Relaxed crystal structures

PbIn2O5 (Pnma), relaxed in r2SCAN:
{"group": "Pnma", "cell": {"a": 7.548, "b": 3.556, "c": 16.033}, "sites": [["Pb", "4c", 0.2032, 0.25, 0.427], ["In", "4c", 0.1963, 0.25, 0.1059], ["In", "4c", 0.4504, 0.75, 0.2479], ["O", "4c", 0.4115, 0.25, 0.3368], ["O", "4c", 0.3633, 0.25, 0.5384], ["O", "4c", 0.4811, 0.25, 0.1626], ["O", "4c", 0.1986, 0.75, 0.2001], ["O", "4c", 0.1174, 0.75, 0.4779]]}

SmCrB4 (Pbam), relaxed in r2SCAN:
{"group": "Pbam", "cell": {"a": 6.007, "b": 11.62, "c": 3.521}, "sites": [["Sm", "4g", 0.1228, 0.1515, 0], ["Cr", "4g", 0.1252, 0.4176, 0], ["B", "4h", 0.0254, 0.6894, 0.5], ["B", "4h", 0.112, 0.5457, 0.5], ["B", "4h", 0.14, 0.9675, 0.5], ["B", "4h", 0.2206, 0.8163, 0.5]]}

SmCrB4 (Pbam), no spin, relaxed in r2SCAN:
{"group": "Pbam", "cell": {"a": 5.98, "b": 11.56, "c": 3.506}, "sites": [["Sm", "4g", 0.1234, 0.1507, 0], ["Cr", "4g", 0.1188, 0.4223, 0], ["B", "4h", 0.0251, 0.6897, 0.5], ["B", "4h", 0.1121, 0.546, 0.5], ["B", "4h", 0.1403, 0.9672, 0.5], ["B", "4h", 0.2239, 0.8177, 0.5]]}
